Relaxed surfaces of PbTe4Hf12Be4Si8 (C2/m)

Miller indices refer to the conventional cell with roughly a = 7.4 Å, b = 7.4 Å, c = 20.0 Å, beta = 97.7°. A slab's termination, or an adsorbate's site, needn't be the most stable one. Unless it was free, the lattice is the bulk crystal's, which may come from another functional.

A (11-2) slab (12 Be, 36 Hf, 3 Pb, 24 Si and 12 Te atoms), relaxed in r2SCAN+rVV10 with the first 39 atoms held:
87
Lattice="5.2299 0 0 -1.8505 21.6445 0 0 0 29.6565" pbc="T T F"
Be -1.206 18.009 11.578
Hf 1.409 17.234 11.924
Hf 2.707 20.296 12.013
Te 1.881 11.048 12.294
Si 0.093 19.637 12.298
Si 0.613 7.232 12.544
Te -1.197 15.83 12.568
Hf 3.228 6.572 12.834
Hf -0.71 9.621 12.921
Si 1.928 2.174 13.326
Be 1.917 8.857 13.259
Hf 4.542 1.556 13.596
Hf 0.615 4.714 13.645
Si 3.229 4.096 13.915
Be 1.39 19.057 13.982
Hf -1.213 18.293 14.32
Hf 0.079 21.342 14.407
Te -0.726 12.085 14.673
Si 2.694 20.682 14.697
Si 3.214 8.278 14.943
Te 1.426 16.867 14.947
Hf 0.599 7.619 15.228
Hf 1.898 10.68 15.317
Si 4.531 3.217 15.724
Be -0.718 9.905 15.663
Hf 1.916 2.601 15.992
Hf 3.217 5.759 16.043
Pb -0.974 15.002 16.018
Si 0.602 5.143 16.311
Be -1.23 20.099 16.373
Hf 1.384 19.324 16.718
Hf 4.533 0.741 16.807
Si 1.919 0.082 17.093
Te 1.856 13.138 17.088
Si 0.588 9.322 17.338
Te -1.222 17.92 17.362
Hf 3.203 8.662 17.628
Hf -0.735 11.711 17.715
Be 1.892 10.947 18.053
Te 1.987 8.788 7.423
Si 0.643 4.999 7.68
Hf 3.32 4.456 8.164
Hf 4.589 7.42 8.237
Si 1.885 0.016 8.419
Be 1.971 6.648 8.354
Si 3.254 1.939 8.905
Hf 2.718 21.177 8.922
Hf 0.648 2.573 8.952
Be 1.323 17.143 9.043
Te 1.577 14.885 9.514
Hf -1.053 16.343 9.646
Si 2.757 18.624 9.749
Hf 0.128 19.293 9.693
Te -0.686 9.972 9.867
Si 3.221 6.175 10.166
Hf 0.615 5.507 10.436
Hf 1.917 8.562 10.461
Pb -0.765 13.343 10.812
Be 4.53 7.8 10.864
Si 4.514 1.156 10.955
Hf 1.918 0.514 11.197
Hf 3.232 3.647 11.246
Si 0.618 3.058 11.542
Si 1.915 4.268 18.093
Hf 4.53 3.681 18.391
Hf 0.615 6.803 18.442
Si 3.248 6.167 18.685
Be 1.378 21.181 18.775
Hf 1.918 1.827 19.201
Hf -1.24 20.423 19.216
Si 4.53 1.166 19.458
Te 1.36 19.008 19.792
Hf 0.55 9.694 19.942
Si 3.15 10.356 19.909
Hf 1.756 12.632 19.908
Te -0.83 14.098 19.859
Be -0.649 11.871 20.537
Hf 1.887 4.756 20.687
Si 4.51 5.388 20.73
Hf 3.2 7.793 20.721
Pb -1.261 17.753 21.002
Be 0.561 0.688 21.225
Si 0.651 7.315 21.214
Hf 1.316 21.594 21.417
Hf 4.43 2.866 21.47
Si 1.872 2.334 21.964
Te -1.337 20.347 22.512

A (11-2) slab (20 Be, 60 Hf, 5 Pb, 40 Si and 20 Te atoms), relaxed in r2SCAN+rVV10 with the first 39 atoms held:
145
Lattice="5.2299 0 0 -1.8505 21.6445 0 0 0 39.2448" pbc="T T F"
Be -1.23 20.099 16.373
Hf 1.384 19.324 16.718
Hf 4.533 0.741 16.807
Si 1.919 0.082 17.093
Te 1.856 13.138 17.088
Si 0.588 9.322 17.338
Te -1.222 17.92 17.362
Hf 3.203 8.662 17.628
Hf -0.735 11.711 17.715
Si 1.903 4.264 18.121
Be 1.892 10.947 18.053
Hf 4.518 3.646 18.39
Hf 0.59 6.804 18.439
Si 3.205 6.186 18.709
Be 1.365 21.147 18.777
Hf -1.238 20.383 19.115
Hf 1.905 1.788 19.201
Si 4.52 1.128 19.491
Te -0.751 14.175 19.467
Si 3.189 10.368 19.737
Te 1.401 18.957 19.741
Hf 0.575 9.709 20.023
Hf 1.873 12.77 20.111
Si 4.506 5.307 20.518
Be -0.742 11.995 20.457
Hf 1.891 4.691 20.786
Hf 3.192 7.849 20.837
Pb -0.998 17.092 20.812
Si 0.577 7.233 21.105
Be 0.596 0.545 21.167
Hf 1.36 21.414 21.512
Hf 4.509 2.831 21.601
Si 1.894 2.172 21.887
Te 1.832 15.228 21.882
Si 0.564 11.412 22.132
Te -1.246 20.01 22.157
Hf 3.179 10.752 22.422
Hf -0.759 13.801 22.509
Be 1.868 13.037 22.847
Te 2.282 15.783 7.325
Te 1.986 8.807 7.435
Si 0.643 5.028 7.687
Hf 3.32 4.485 8.163
Hf 4.588 7.446 8.247
Si 1.89 0.07 8.421
Be 1.97 6.669 8.369
Si 3.253 1.983 8.926
Hf 2.723 21.232 8.916
Hf 0.647 2.609 8.969
Be 1.381 17.057 9.149
Hf -1.177 16.351 9.465
Hf 0.141 19.356 9.689
Si 2.76 18.706 9.764
Te -0.679 9.99 9.88
Pb 1.395 14.509 9.917
Si 3.222 6.187 10.178
Hf 0.616 5.518 10.446
Hf 1.921 8.573 10.461
Be 4.532 7.818 10.861
Si 4.506 1.187 10.973
Hf 1.909 0.54 11.205
Hf 3.231 3.669 11.264
Si 0.615 3.078 11.564
Be -1.23 18.069 11.565
Hf 1.404 17.313 11.808
Hf 2.694 20.339 12.015
Te 1.92 11.057 12.276
Si 0.08 19.684 12.317
Te -1.203 15.81 12.351
Si 0.618 7.241 12.541
Hf 3.231 6.573 12.857
Hf -0.696 9.623 12.89
Be 1.92 8.881 13.238
Si 1.923 2.178 13.348
Hf 4.537 1.56 13.631
Hf 0.608 4.73 13.669
Si 3.226 4.104 13.929
Be 1.388 19.065 13.961
Hf -1.219 18.276 14.278
Hf 0.077 21.351 14.424
Te -0.713 12.085 14.653
Si 2.693 20.677 14.702
Si 3.218 8.294 14.935
Te 1.431 16.858 14.858
Hf 0.606 7.63 15.226
Hf 1.898 10.681 15.32
Si 4.528 3.226 15.735
Be -0.712 9.917 15.654
Pb -1.007 15.216 15.803
Hf 1.913 2.605 16.004
Hf 3.214 5.773 16.045
Si 0.6 5.152 16.319
Si 1.88 6.345 22.908
Hf 4.494 5.727 23.185
Hf 0.567 8.889 23.22
Si 3.181 8.27 23.491
Be 3.192 1.58 23.577
Hf 0.589 0.826 23.917
Hf 1.881 3.867 24.002
Si 4.495 3.203 24.291
Te -0.781 16.284 24.282
Si 3.164 12.468 24.527
Te 1.368 21.038 24.546
Hf 0.55 11.806 24.802
Hf 1.836 14.86 24.915
Si 4.487 7.399 25.298
Be -0.781 14.101 25.264
Hf 1.874 6.771 25.56
Hf 3.173 9.944 25.596
Si 0.559 9.331 25.874
Pb -0.972 18.973 25.939
Be 0.564 2.636 25.984
Hf 3.182 1.857 26.326
Hf 4.486 4.927 26.37
Si 1.87 4.261 26.69
Te 1.783 17.311 26.789
Si 0.542 13.47 26.9
Te 0.567 0.459 26.959
Hf 3.163 12.81 27.215
Hf -0.779 15.872 27.417
Si 1.873 8.435 27.657
Be 1.888 15.043 27.655
Hf 4.489 7.845 27.961
Hf 0.576 10.959 28.017
Si 3.209 10.318 28.255
Be 3.19 3.711 28.36
Hf 0.567 2.944 28.802
Hf 1.879 6 28.781
Si 4.493 5.337 29.033
Te 3.16 1.538 29.381
Hf 0.512 13.812 29.53
Si 3.109 14.462 29.527
Hf 1.709 16.717 29.577
Te -0.884 18.21 29.572
Be -0.696 15.964 30.197
Hf 1.849 8.901 30.255
Si -0.757 9.527 30.297
Hf 3.161 11.914 30.316
Pb 0.521 0.267 30.579
Be 0.524 4.852 30.802
Si 0.612 11.44 30.799
Hf 3.13 4.115 30.998
Hf 4.389 7.022 31.054
Si 1.831 6.492 31.55
Te 0.477 2.862 32.084

A (111) slab (12 Be, 36 Hf, 3 Pb, 24 Si and 12 Te atoms), relaxed in r2SCAN+rVV10:
87
Lattice="5.2299 0 0 -1.7773 21.0531 0 0 0 28.8832" pbc="T T F"
Te -1.002 16.267 7.25
Si 2.853 19.957 7.447
Si 0.609 3.908 7.763
Be 1.888 8.416 7.938
Hf 0.292 20.535 7.894
Hf 3.29 4.431 8.206
Te 2.072 10.709 8.243
Hf 1.561 17.632 8.206
Be -1.065 18.383 8.332
Si 1.982 2.051 8.428
Hf 4.605 1.427 8.52
Hf -0.501 9.273 8.5
Hf 0.699 6.377 8.843
Si 3.331 7.036 8.799
Pb -0.953 13.792 8.98
Te 1.559 15.207 10.044
Si 0.195 19.027 10.049
Hf 2.808 19.709 10.244
Si 3.243 3.022 10.396
Hf -1.1 16.662 10.49
Hf 0.647 3.683 10.579
Be 4.56 7.819 10.6
Hf 1.97 8.615 10.756
Hf 1.966 0.576 10.894
Be 1.494 17.463 10.864
Si 4.582 1.191 11.148
Hf 3.27 5.606 11.219
Te -0.653 10.163 11.248
Si 0.661 6.294 11.486
Si 2.823 18.143 12.469
Te -1.086 14.301 12.559
Hf 0.205 18.845 12.733
Si 0.667 2.243 12.845
Hf 1.522 15.768 13.047
Hf 3.281 2.887 13.079
Be 1.986 7.049 13.07
Hf -0.638 7.865 13.322
Be -1.099 16.572 13.306
Hf 2.81 20.765 13.369
Si 1.973 0.364 13.578
Hf 0.66 4.811 13.715
Te 1.955 9.327 13.798
Si 3.278 5.508 13.938
Pb -0.876 11.401 14.442
Si 0.199 17.294 14.945
Te 1.522 13.475 15.085
Hf 2.817 17.99 15.168
Si 3.281 1.384 15.305
Hf 0.667 2.037 15.515
Be 4.576 6.23 15.577
Hf -1.115 14.936 15.561
Hf 1.955 7.034 15.836
Be 1.491 15.753 15.813
Hf 0.196 19.915 15.805
Si 2.81 20.559 16.038
Hf 3.272 3.957 16.15
Te -0.667 8.501 16.324
Si 0.654 4.658 16.414
Si 2.816 16.508 17.397
Te 4.13 12.639 17.635
Si 0.672 0.557 17.735
Hf 0.207 17.196 17.664
Hf 3.288 1.173 17.989
Be 1.983 5.339 18.02
Hf 1.507 14.187 18.127
Be -1.083 14.983 18.283
Hf 2.83 19.119 18.304
Hf 4.577 6.14 18.393
Si 0.234 19.78 18.488
Hf 0.669 3.093 18.639
Si 3.282 3.775 18.834
Te 1.918 7.595 18.839
Pb 4.43 9.009 19.903
Hf 2.778 16.425 20.04
Si 0.146 15.766 20.084
Hf 0.649 0.322 20.363
Hf 3.978 13.529 20.383
Si 1.495 20.751 20.456
Be 4.542 4.418 20.551
Te 1.405 12.093 20.641
Hf 1.916 5.17 20.678
Hf 0.187 18.371 20.677
Be 1.589 14.386 20.945
Hf 3.185 2.267 20.989
Si 2.868 18.894 21.12
Si 0.624 2.845 21.436
Te 4.479 6.535 21.633

A (22-3) slab (20 Be, 60 Hf, 5 Pb, 40 Si and 20 Te atoms), relaxed in r2SCAN+rVV10 with the first 48 atoms held:
145
Lattice="5.2299 0 0 1.5534 41.4771 0 0 0 26.8538" pbc="T T F"
Hf 1.409 16.484 11.197
Hf 2.19 37.236 11.198
Hf 0.615 3.848 11.46
Hf 1.39 24.587 11.46
Be 1.917 8.008 11.555
Hf 2.707 19.514 11.639
Be 2.686 28.749 11.562
Hf 3.482 40.254 11.637
Si 3.229 3.204 11.656
Te 4.033 15.014 11.675
Si 4.006 23.944 11.655
Te 4.83 35.747 11.656
Si 5.323 18.827 11.847
Si 6.098 39.566 11.848
Pb 2.43 33.771 12.504
Si 3.214 7.238 13.16
Si 3.992 27.976 13.159
Te 4.504 11.051 13.332
Si 4.531 2.121 13.352
Hf 0.599 6.551 13.368
Si 5.307 22.861 13.351
Hf 1.377 27.288 13.37
Te 5.26 31.795 13.352
Be 2.174 38.793 13.445
Hf 1.916 1.478 13.547
Be 1.39 18.057 13.453
Hf 2.692 22.217 13.548
Hf 4.016 17.258 13.7
Hf 4.788 37.983 13.699
Hf 1.898 9.581 13.81
Hf 2.669 30.306 13.809
Hf 3.217 4.609 13.962
Hf 3.994 25.348 13.961
Be 4.512 8.771 14.064
Hf 5.308 20.277 14.139
Be 5.296 29.508 14.056
Hf 6.087 41.014 14.141
Si 0.602 3.966 14.157
Te 1.426 15.769 14.157
Si 1.379 24.703 14.158
Te 2.182 36.513 14.177
Si 3.472 40.326 14.349
Si 2.694 19.588 14.35
Pb 4.256 13.793 15.005
Si 0.588 7.999 15.66
Si 1.363 28.738 15.662
Te 2.653 32.55 15.834
Te 1.856 11.818 15.853
Pb 5.7 27.81 6.363
Te 4.606 9.292 7.964
Si 3.263 5.601 8.056
Si 4.016 26.295 8.086
Si 4.483 0.555 8.23
Si 5.279 21.29 8.224
Te 5.302 30.209 8.256
Be 1.328 16.726 8.353
Be 2.09 37.428 8.385
Hf 0.706 5.011 8.488
Hf 1.434 25.749 8.53
Hf 1.932 0.021 8.662
Te 1.544 14.434 8.652
Hf 2.723 20.749 8.663
Hf 2.678 28.645 8.842
Te 2.279 35.14 8.769
Si 0.624 2.417 8.93
Hf 1.964 7.908 8.884
Hf 4.178 15.868 8.897
Si 1.412 23.139 8.93
Hf 4.92 36.591 8.926
Hf 3.248 3.038 9.038
Be 4.574 7.15 8.986
Hf 4.034 23.757 9.032
Be 5.288 27.93 9.062
Si 2.769 18.116 9.186
Hf 5.365 18.781 9.228
Si 3.531 38.857 9.172
Hf 6.13 39.522 9.224
Pb 4.391 11.728 9.733
Si 0.608 6.467 10.684
Si 1.372 27.22 10.701
Te 1.896 10.28 10.808
Te 2.684 31.011 10.763
Si 1.883 1.396 10.874
Hf 3.223 5.77 10.859
Si 2.667 22.129 10.874
Hf 4 26.513 10.867
Hf 4.518 0.723 11.045
Be 3.992 17.322 10.975
Hf 5.303 21.458 11.046
Be 4.752 38.078 10.973
Hf 4.527 8.798 11.223
Hf 5.299 29.548 11.277
Si 1.914 2.883 15.827
Si 2.687 23.616 15.829
Hf 3.212 7.294 15.875
Hf 3.986 28.042 15.877
Be 4.007 18.82 15.957
Be 4.777 39.58 15.959
Hf 4.529 2.263 16.058
Hf 5.302 22.999 16.061
Hf 1.382 18.02 16.265
Hf 2.162 38.776 16.289
Hf 4.507 10.314 16.382
Hf 5.27 31.039 16.388
Hf 0.617 5.361 16.463
Be 1.943 9.48 16.54
Hf 1.384 26.098 16.464
Be 2.693 30.236 16.543
Hf 1.916 0.325 16.648
Si 3.25 4.69 16.635
Hf 2.691 21.052 16.643
Si 4.019 25.432 16.633
Te 3.979 16.554 16.733
Te 4.788 37.298 16.704
Si 5.315 20.355 16.835
Si 6.085 41.113 16.825
Pb 2.28 35.853 17.775
Hf 0.56 8.034 18.289
Si 3.159 8.694 18.348
Hf 1.316 28.768 18.288
Si 3.91 29.425 18.337
Hf 1.89 3.048 18.457
Hf 2.662 23.791 18.458
Be 2.119 40.421 18.52
Si 4.514 3.669 18.575
Hf 1.768 10.961 18.594
Hf 3.951 18.904 18.618
Be 1.34 19.674 18.571
Si 5.286 24.409 18.58
Hf 2.5 31.677 18.624
Hf 4.728 39.665 18.626
Te 4.406 12.403 18.779
Hf 3.204 6.057 18.853
Hf 3.972 26.791 18.854
Te 5.132 33.098 18.902
Hf 4.432 1.081 19.027
Hf 5.214 21.825 19.026
Be 4.603 10.112 19.165
Be 5.354 30.804 19.201
Si 0.653 5.523 19.281
Te 1.314 17.445 19.266
Si 1.421 26.26 19.283
Si 2.656 21.236 19.446
Si 1.874 0.491 19.453
Te 2.083 38.283 19.55

A (11-1) slab (12 Be, 36 Hf, 3 Pb, 24 Si and 12 Te atoms), relaxed in r2SCAN+rVV10 with the first 31 atoms held:
87
Lattice="5.2299 0 0 -1.8261 20.1337 0 0 0 29.9142" pbc="T T F"
Be 4.561 5.645 12.106
Be 1.438 14.934 12.654
Hf -1.165 14.111 12.8
Te 1.475 12.577 13.069
Si 0.126 19.714 13.15
Hf 2.74 19.05 13.265
Si 0.637 4.68 13.595
Hf 0.127 17.052 13.611
Hf 3.252 3.97 13.719
Pb -0.925 10.511 13.665
Si 2.742 16.342 13.735
Hf 0.639 1.972 14.065
Si 3.254 1.308 14.179
Te 1.905 8.445 14.261
Hf 4.544 6.911 14.53
Be 1.941 6.088 14.676
Be -1.181 15.377 15.223
Hf 1.433 14.542 15.375
Si 4.555 0.023 15.728
Te -1.173 13.024 15.666
Hf 0.114 19.494 15.841
Si 3.238 5.124 16.174
Hf 2.732 17.494 16.189
Hf 0.623 4.416 16.294
Si 0.117 16.786 16.31
Hf 3.241 2.416 16.642
Si 0.626 1.754 16.756
Te -0.702 8.886 16.818
Hf 1.922 7.369 17.109
Be 4.536 6.533 17.26
Be 1.414 15.822 17.808
Te 1.594 12.043 7.318
Be 1.383 14.348 7.38
Hf -0.994 13.408 7.815
Si 0.083 18.826 7.87
Hf 2.763 18.248 8.232
Si 0.678 3.675 8.317
Si 2.822 15.578 8.44
Pb -0.747 8.955 8.457
Hf 0.187 16.224 8.574
Hf 3.345 3.04 8.673
Si 3.271 0.431 8.815
Te 1.978 7.392 8.949
Hf 0.665 1.03 8.998
Be 1.992 5.093 9.407
Hf 4.621 5.884 9.428
Hf 1.456 13.732 10.142
Be -1.186 14.539 10.108
Te 4.077 12.125 10.392
Si 2.713 19.307 10.606
Hf 0.116 18.635 10.69
Si 3.244 4.223 11.039
Hf 2.741 16.634 11.037
Hf 0.639 3.52 11.132
Si 0.133 15.923 11.196
Hf 3.257 1.517 11.485
Si 0.644 0.878 11.631
Te -0.657 8.014 11.604
Hf 1.942 6.47 11.892
Hf -1.182 14.988 18.046
Si 1.941 0.455 18.275
Te 1.454 13.478 18.261
Hf 2.732 19.94 18.423
Si 0.624 5.538 18.71
Hf 0.118 17.949 18.773
Hf 3.246 4.821 18.868
Si 2.732 17.235 18.861
Hf 0.643 2.824 19.219
Pb -0.994 11.816 19.159
Si 3.278 2.143 19.304
Te 1.87 9.325 19.479
Be 1.952 6.906 19.801
Hf 4.528 7.714 19.768
Hf 1.374 15.57 20.461
Be -1.236 16.334 20.467
Hf 1.918 0.281 20.907
Si 4.541 0.881 21.101
Te -1.265 14.071 21.185
Hf 2.637 18.394 21.224
Hf 0.575 5.237 21.338
Si 3.174 5.877 21.489
Si 0.08 17.756 21.573
Hf 3.23 3.209 21.678
Si 0.679 2.628 22.03
Hf 1.775 8.071 22.056
Be -0.615 7.146 22.51
Te -0.817 9.461 22.477

A (11-1) slab (16 Be, 48 Hf, 4 Pb, 32 Si and 16 Te atoms), relaxed in r2SCAN+rVV10 with the first 31 atoms held:
116
Lattice="5.2299 0 0 -1.8261 20.1337 0 0 0 35.0681" pbc="T T F"
Be 1.941 6.088 14.676
Be -1.181 15.377 15.223
Hf 1.433 14.542 15.375
Si 4.555 0.023 15.728
Te -1.173 13.024 15.666
Hf 0.114 19.494 15.841
Si 3.238 5.124 16.174
Hf 2.732 17.494 16.189
Hf 0.623 4.416 16.294
Si 0.117 16.786 16.31
Hf 3.241 2.416 16.642
Si 0.626 1.754 16.756
Te -0.702 8.886 16.818
Hf 1.922 7.369 17.109
Be 4.536 6.533 17.26
Be 1.414 15.822 17.808
Hf -1.189 15 17.954
Te 1.45 13.465 18.223
Si 1.928 0.469 18.304
Hf 2.716 19.939 18.419
Si 0.613 5.568 18.749
Pb -0.95 11.399 18.819
Hf 0.103 17.94 18.764
Hf 3.228 4.858 18.873
Si 2.718 17.23 18.889
Hf 0.615 2.86 19.219
Si 3.229 2.196 19.333
Te 1.881 9.334 19.415
Hf 4.52 7.799 19.684
Be 1.917 6.976 19.83
Be -1.206 16.265 20.377
Te 1.595 12.065 7.284
Be 1.39 14.369 7.37
Hf -0.991 13.432 7.794
Si 0.084 18.839 7.876
Hf 2.764 18.266 8.239
Si 0.679 3.676 8.316
Pb -0.741 8.946 8.418
Si 2.826 15.598 8.434
Hf 0.191 16.24 8.571
Hf 3.346 3.045 8.676
Si 3.27 0.439 8.831
Te 1.98 7.395 8.946
Hf 0.666 1.035 9.01
Be 1.994 5.095 9.404
Hf 4.621 5.883 9.423
Hf 1.46 13.749 10.133
Be -1.18 14.553 10.094
Te 4.081 12.134 10.356
Si 2.713 19.311 10.622
Hf 0.116 18.644 10.7
Si 3.243 4.222 11.042
Hf 2.744 16.639 11.039
Hf 0.639 3.524 11.134
Si 0.134 15.936 11.195
Hf 3.259 1.521 11.494
Si 0.643 0.883 11.644
Te -0.654 8.024 11.588
Hf 1.943 6.477 11.887
Be 4.555 5.665 12.086
Be 1.441 14.943 12.653
Hf -1.168 14.105 12.762
Te 1.476 12.586 13.016
Si 0.125 19.715 13.164
Hf 2.739 19.046 13.289
Si 0.635 4.691 13.587
Pb -0.904 10.509 13.632
Hf 0.124 17.057 13.627
Hf 3.25 3.973 13.729
Si 2.743 16.338 13.739
Hf 0.636 1.98 14.079
Si 3.253 1.314 14.185
Te 1.911 8.443 14.245
Hf 4.544 6.913 14.527
Hf 1.414 15.426 20.547
Te -1.193 13.919 20.84
Si 4.535 0.912 20.875
Hf 1.922 0.244 20.978
Si 3.21 6.016 21.324
Hf 2.71 18.388 21.325
Hf 0.598 5.303 21.433
Si 0.093 17.67 21.469
Hf 3.219 3.313 21.772
Si 0.605 2.648 21.896
Te -0.738 9.776 22.05
Hf 1.884 8.253 22.279
Be 4.501 7.423 22.413
Be 1.406 16.733 22.961
Hf -1.201 15.881 23.204
Si 1.92 1.35 23.413
Te 1.434 14.382 23.423
Hf 4.535 0.703 23.567
Si 0.589 6.423 23.862
Hf 0.101 18.848 23.92
Hf 3.211 5.713 24.021
Si 2.718 18.14 24.007
Pb -1.015 12.714 24.321
Si 3.253 3.037 24.441
Hf 0.619 3.714 24.36
Te 1.84 10.212 24.66
Hf -0.739 8.595 24.93
Be 1.913 7.792 24.963
Hf 1.359 16.474 25.612
Be -1.253 17.237 25.614
Hf 1.893 1.176 26.047
Si 4.517 1.774 26.237
Te -1.282 14.976 26.335
Hf 2.615 19.291 26.37
Hf 0.541 6.119 26.491
Si 3.138 6.758 26.645
Si 0.059 18.657 26.723
Hf 3.198 4.091 26.822
Si 0.649 3.515 27.178
Hf 1.741 8.948 27.227
Be -0.652 8.022 27.674
Te -0.848 10.336 27.655

A (221) slab (20 Be, 60 Hf, 5 Pb, 40 Si and 20 Te atoms), relaxed in r2SCAN+rVV10:
145
Lattice="5.2299 0 0 -3.579 40.6571 0 0 0 26.703" pbc="T T F"
Be 2.653 27.677 7.115
Te -2.394 29.991 7.186
Be 1.989 7.238 7.445
Te 2.176 9.547 7.433
Si 1.375 23.155 7.442
Hf 0.257 28.592 7.587
Si 0.158 18.152 7.716
Si 0.702 2.742 7.81
Hf -1.176 23.722 7.818
Hf -0.403 8.157 7.896
Te 1.581 14.459 8.065
Hf 2.823 18.771 8.086
Si -1.136 26.384 8.1
Si 1.137 38.376 8.103
Hf 3.38 3.314 8.181
Pb -0.795 12.66 8.168
Hf 1.461 25.735 8.228
Si 2.739 21.381 8.317
Te -2.727 34.68 8.388
Si 3.427 5.971 8.469
Hf 0.133 20.781 8.487
Hf -1.422 39.012 8.472
Hf 0.796 5.324 8.59
Si 2.072 0.971 8.684
Hf -1.112 15.897 8.76
Be 1.46 16.692 8.764
Hf 4.695 0.365 8.862
Hf -0.16 36.16 9.149
Be -2.784 36.923 9.181
Be 0.089 27.366 9.817
Hf 2.731 28.166 9.875
Be -0.573 6.966 10.163
Hf 2.072 7.774 10.224
Si -1.228 22.584 10.159
Te 0.109 29.773 10.192
Hf 1.405 23.263 10.268
Si 2.727 17.512 10.408
Pb -2.702 32.412 10.41
Si 3.336 2.183 10.524
Te -0.551 9.377 10.498
Hf 0.119 18.225 10.531
Hf 0.741 2.863 10.633
Hf -1.209 25.252 10.678
Si -1.52 37.783 10.796
Hf 2.726 20.213 10.942
Si 1.412 25.961 10.864
Hf 1.096 38.494 10.907
Hf 3.363 4.852 11.046
Te -1.192 13.679 10.971
Si 0.112 20.856 11.119
Si 0.754 5.561 11.224
Hf 1.429 15.24 11.187
Te -0.163 33.998 11.282
Hf -1.523 40.478 11.317
Be -1.189 16.052 11.405
Si 4.672 0.463 11.494
Hf -2.809 35.496 11.566
Be -0.215 36.342 11.799
Be 2.726 26.905 12.359
Hf 0.11 27.732 12.523
Be 2.068 6.498 12.719
Si 1.42 22.096 12.688
Hf -0.566 7.327 12.842
Hf -1.191 22.768 12.826
Te -2.515 29.246 12.774
Si 0.116 16.966 12.939
Si 0.752 1.71 13.062
Te 2.019 8.843 13.147
Hf 2.731 17.681 13.095
Hf 3.37 2.374 13.2
Hf 1.408 24.735 13.229
Si 1.102 37.234 13.314
Pb -0.876 11.018 13.352
Si -1.204 25.46 13.389
Hf 0.107 19.662 13.503
Hf -1.51 37.958 13.474
Hf 0.746 4.355 13.608
Te 1.458 13.193 13.556
Si 2.724 20.326 13.641
Si 3.361 5.07 13.764
Hf -1.187 14.71 13.861
Te -2.817 33.447 13.929
Hf 1.089 39.925 13.877
Be 1.409 15.538 13.984
Si -1.522 40.598 14.015
Hf -0.212 34.961 14.18
Be -2.828 35.788 14.344
Be 0.113 26.352 14.904
Hf 2.707 27.198 15.137
Si -1.195 21.573 15.209
Be 4.666 5.985 15.298
Hf 1.421 22.215 15.386
Te 0.061 28.695 15.421
Hf 2.048 6.797 15.516
Si 2.723 16.476 15.479
Si 3.365 1.18 15.584
Te -0.561 8.357 15.732
Hf 0.114 17.184 15.657
Hf 0.751 1.823 15.761
Hf -1.198 24.199 15.796
Si -1.514 36.732 15.839
Si 1.418 24.91 15.907
Hf 1.107 37.441 16.025
Hf 2.736 19.173 16.07
Hf 3.358 3.811 16.172
Te 4.028 12.659 16.205
Si 0.141 19.853 16.179
Si 0.75 4.524 16.295
Pb -2.63 30.281 16.293
Hf -1.508 39.43 16.435
Hf 1.405 14.262 16.48
Be -1.18 15.07 16.54
Te -0.211 32.92 16.511
Si 1.126 40.109 16.544
Hf -2.833 34.527 16.828
Be -0.191 35.328 16.886
Be 2.682 25.77 17.523
Hf 0.058 26.533 17.554
Hf -1.218 21.671 17.841
Be 2.017 5.344 17.939
Hf 4.589 6.139 17.943
Si 1.405 21.066 18.019
Hf 2.681 16.712 18.113
Hf 3.344 1.255 18.216
Si 0.05 16.065 18.234
Hf 1.32 23.682 18.231
Te 2.625 28.014 18.315
Si 0.738 0.655 18.386
Pb 4.272 9.376 18.535
Hf 0.097 18.723 18.522
Hf -1.563 36.958 18.475
Hf 0.654 3.265 18.617
Te 1.896 7.577 18.638
Si -1.239 24.317 18.6
Si 1.034 36.31 18.603
Hf 3.88 13.879 18.807
Si 2.775 19.294 18.893
Hf 1.074 38.971 18.885
Si 3.319 3.884 18.987
Hf -0.359 34.101 19.116
Te 1.301 12.49 19.271
Be 1.488 14.798 19.259
Si -1.477 39.538 19.261
Te 2.292 32.703 19.517
Be -2.755 35.016 19.588
